Relaxed structures from a DFT study of (CH3)3CNH adsorbed on Si-terminated hexagonal MoSi2(10-11)

They can include metastable forms and reference structures, such as a clean host or a free molecule. Learned potentials proposed many of the starting structures, and made any amorphous part.

A slab (C4H10Mo18NSi42), relaxed in rev-vdW-DF2 with the first 27 atoms held:
75
Lattice="10.3614 0 0 -1.1248 10.3002 0 0 0 25" pbc="T T F"
Si 4.466 0.665 6
Si 9.451 2.389 6.018
Si 7.545 4.098 6
Si 2.169 5.822 6.018
Si 0.262 7.532 6
Si 5.248 9.255 6.018
Si 1.502 1.751 6.596
Si 4.58 5.184 6.596
Si 7.659 8.617 6.596
Si 7.383 1.099 7.139
Mo 5.476 2.832 7.148
Si 0.1 4.532 7.139
Mo 8.555 6.265 7.148
Si 3.179 7.965 7.139
Mo 1.273 9.699 7.148
Mo 9.818 0.487 7.717
Mo 2.536 3.92 7.717
Mo 5.614 7.354 7.717
Si 3.408 1.566 8.296
Mo 8.417 3.292 8.287
Si 6.487 4.999 8.296
Mo 1.134 6.726 8.287
Si -0.796 8.433 8.296
Mo 4.213 10.159 8.287
Si 0.491 2.657 8.839
Si 3.57 6.09 8.839
Si 6.649 9.524 8.839
Si 1.389 0.371 9.369
Si 6.371 2.106 9.416
Si 4.473 3.806 9.37
Si 9.436 5.545 9.441
Si 7.551 7.237 9.394
Si 2.156 8.965 9.425
Si 8.772 1.48 10.081
Si 1.476 4.91 10.057
Si 4.559 8.344 10.077
Mo 2.34 2.558 10.484
Mo 5.449 5.989 10.498
Mo 8.5 9.422 10.475
Si 4.266 0.824 10.57
Si 7.349 4.269 10.598
Si 0.062 7.7 10.595
Mo 6.698 0.203 11.17
Mo 9.785 3.613 11.162
Mo 2.5 7.053 11.156
Mo 5.243 3.031 11.609
Mo 1.058 9.92 11.605
Mo 8.365 6.515 11.682
Si 0.326 1.279 11.834
Si 3.315 4.682 11.824
Si 6.451 8.159 11.815
Si 7.668 2.38 12.217
Si 0.413 5.815 12.212
Si 3.449 9.286 12.239
Si 8.768 0.031 12.818
Si 3.215 1.719 12.822
Si 4.493 6.942 12.813
Si 9.4 8.66 12.819
Si 1.471 3.438 12.862
Si 5.83 5.037 12.921
H 8.031 4.62 13.485
N 7.476 5.489 13.606
H -0.716 6.591 14.932
H 7.477 7.964 14.874
C 7.617 5.799 15.092
H 9.571 4.82 15.161
H 5.928 7.174 15.266
C 9.107 5.78 15.443
C 7.012 7.151 15.449
H 7.324 3.694 15.623
H 5.823 4.661 15.626
C 6.9 4.681 15.865
H 9.234 5.912 16.527
H 7.18 7.348 16.519
H 6.999 4.843 16.949

A slab (C4H10Mo18NSi42), relaxed in rev-vdW-DF2 with the first 27 atoms held:
75
Lattice="10.3614 0 0 -1.1248 10.3002 0 0 0 25" pbc="T T F"
Si 4.466 0.665 6
Si 9.451 2.389 6.018
Si 7.545 4.098 6
Si 2.169 5.822 6.018
Si 0.262 7.532 6
Si 5.248 9.255 6.018
Si 1.502 1.751 6.596
Si 4.58 5.184 6.596
Si 7.659 8.617 6.596
Si 7.383 1.099 7.139
Mo 5.476 2.832 7.148
Si 0.1 4.532 7.139
Mo 8.555 6.265 7.148
Si 3.179 7.965 7.139
Mo 1.273 9.699 7.148
Mo 9.818 0.487 7.717
Mo 2.536 3.92 7.717
Mo 5.614 7.354 7.717
Si 3.408 1.566 8.296
Mo 8.417 3.292 8.287
Si 6.487 4.999 8.296
Mo 1.134 6.726 8.287
Si -0.796 8.433 8.296
Mo 4.213 10.159 8.287
Si 0.491 2.657 8.839
Si 3.57 6.09 8.839
Si 6.649 9.524 8.839
Si 1.385 0.373 9.381
Si 6.365 2.107 9.428
Si 4.469 3.804 9.375
Si 9.443 5.528 9.424
Si 7.553 7.238 9.372
Si 2.16 8.977 9.426
Si 8.767 1.483 10.079
Si 1.491 4.911 10.085
Si 4.553 8.342 10.064
Mo 2.348 2.558 10.479
Mo 5.424 5.99 10.48
Si 0.092 7.684 10.532
Mo 8.501 9.405 10.52
Si 4.269 0.842 10.586
Si 7.358 4.275 10.586
Mo 6.683 0.203 11.158
Mo 9.787 3.634 11.187
Mo 2.511 7.053 11.165
Mo 5.264 3.058 11.617
Mo 8.351 6.488 11.62
Mo 1.055 9.912 11.62
Si 3.391 4.708 11.843
Si 6.426 8.115 11.759
Si 0.326 1.277 11.859
Si 0.393 5.85 12.232
Si 3.457 9.273 12.226
Si 7.649 2.441 12.273
Si 8.717 0.167 12.704
Si 3.23 1.746 12.829
Si 1.487 3.451 12.832
Si 6.303 5.183 12.823
Si 4.57 6.884 12.836
Si -0.845 8.536 12.803
H 7.512 8.544 14.134
N 8.178 9.334 14.071
H 1.132 0.41 14.996
H 10.114 1.536 14.986
C 0.185 0.661 15.495
C 8.461 9.777 15.49
H 7.785 0.707 15.572
H -0.327 8.292 15.753
H 6.411 9.318 16.096
C 7.117 10.164 16.115
H 8.406 7.706 16.189
C 9.078 8.578 16.217
H 0.403 0.945 16.535
H 8.384 0.168 17.163
H 9.269 8.832 17.269

A slab (C4H10Mo18NSi42), relaxed in rev-vdW-DF2 with the first 27 atoms held:
75
Lattice="10.3614 0 0 -1.1248 10.3002 0 0 0 25" pbc="T T F"
Si 4.466 0.665 6
Si 9.451 2.389 6.018
Si 7.545 4.098 6
Si 2.169 5.822 6.018
Si 0.262 7.532 6
Si 5.248 9.255 6.018
Si 1.502 1.751 6.596
Si 4.58 5.184 6.596
Si 7.659 8.617 6.596
Si 7.383 1.099 7.139
Mo 5.476 2.832 7.148
Si 0.1 4.532 7.139
Mo 8.555 6.265 7.148
Si 3.179 7.965 7.139
Mo 1.273 9.699 7.148
Mo 9.818 0.487 7.717
Mo 2.536 3.92 7.717
Mo 5.614 7.354 7.717
Si 3.408 1.566 8.296
Mo 8.417 3.292 8.287
Si 6.487 4.999 8.296
Mo 1.134 6.726 8.287
Si -0.796 8.433 8.296
Mo 4.213 10.159 8.287
Si 0.491 2.657 8.839
Si 3.57 6.09 8.839
Si 6.649 9.524 8.839
Si 1.389 0.37 9.37
Si 6.372 2.107 9.416
Si 4.473 3.805 9.377
Si 9.439 5.541 9.441
Si 7.553 7.234 9.394
Si 2.153 8.969 9.422
Si 8.777 1.469 10.061
Si 1.478 4.909 10.057
Si 4.55 8.34 10.07
Mo 2.346 2.558 10.484
Mo 5.45 5.989 10.513
Mo 8.5 9.418 10.476
Si 4.265 0.822 10.569
Si 7.355 4.281 10.606
Si 0.056 7.693 10.598
Mo 2.491 7.057 11.143
Mo 6.692 0.199 11.163
Mo 9.792 3.601 11.151
Mo 5.249 3.033 11.616
Mo 1.057 9.92 11.607
Mo 8.373 6.501 11.68
Si 0.319 1.273 11.83
Si 3.324 4.699 11.833
Si 6.442 8.16 11.779
Si 7.67 2.369 12.165
Si 0.417 5.804 12.218
Si 3.447 9.279 12.236
Si 8.743 0.004 12.825
Si 3.219 1.71 12.823
Si 4.436 6.929 12.839
Si 9.401 8.657 12.819
Si 1.49 3.434 12.856
Si 5.827 5.027 12.936
N 7.316 5.764 13.72
H 7.011 6.734 13.9
H 9.227 3.832 14.355
H 7.629 3.156 14.781
H -0.608 6.278 14.922
C 8.388 3.905 15.059
C 7.803 5.311 15.09
C 8.865 6.302 15.57
H 8.476 7.333 15.58
H 5.817 4.639 15.722
C 6.599 5.347 16.044
H 8.757 3.645 16.063
H 6.151 6.353 16.085
H 9.176 6.044 16.593
H 6.911 5.066 17.06
